Relaxed crystal structures

Ta4GaB (P4/nbm), relaxed in r2SCAN:
{"group": "P4/nbm", "origin": 1, "cell": {"a": 6.047, "c": 4.978}, "sites": [["Ta", "8m", 0.1617, 0.6617, 0.2358], ["B", "2a", 0, 0, 0], ["Ga", "2b", 0, 0, 0.5]]}

Ta2GaB (P63/mmc), relaxed in r2SCAN:
{"group": "P6_3/mmc", "cell": {"a": 3.184, "c": 13.52}, "sites": [["Ta", "4f", "1/3", "2/3", 0.0925], ["Ga", "2d", "1/3", "2/3", 0.75], ["B", "2a", 0, 0, 0]]}

Ta2ZnB (P63/mmc), relaxed in r2SCAN:
{"group": "P6_3/mmc", "cell": {"a": 3.18, "c": 13.671}, "sites": [["Ta", "4f", "1/3", "2/3", 0.0908], ["Zn", "2d", "1/3", "2/3", 0.75], ["B", "2a", 0, 0, 0]]}

Ta4ZnB (P4/mcc), relaxed in PBEsol:
{"group": "P4/mcc", "cell": {"a": 5.991, "c": 4.948}, "sites": [["Ta", "8m", 0.1816, 0.3611, 0], ["Zn", "2a", 0, 0, 0.25], ["B", "2c", 0.5, 0.5, 0.25]]}

Ta4ZnB (P4/nbm), relaxed in r2SCAN:
{"group": "P4/nbm", "origin": 1, "cell": {"a": 6.031, "c": 4.955}, "sites": [["Ta", "8m", 0.1613, 0.6613, 0.2372], ["B", "2a", 0, 0, 0], ["Zn", "2b", 0, 0, 0.5]]}
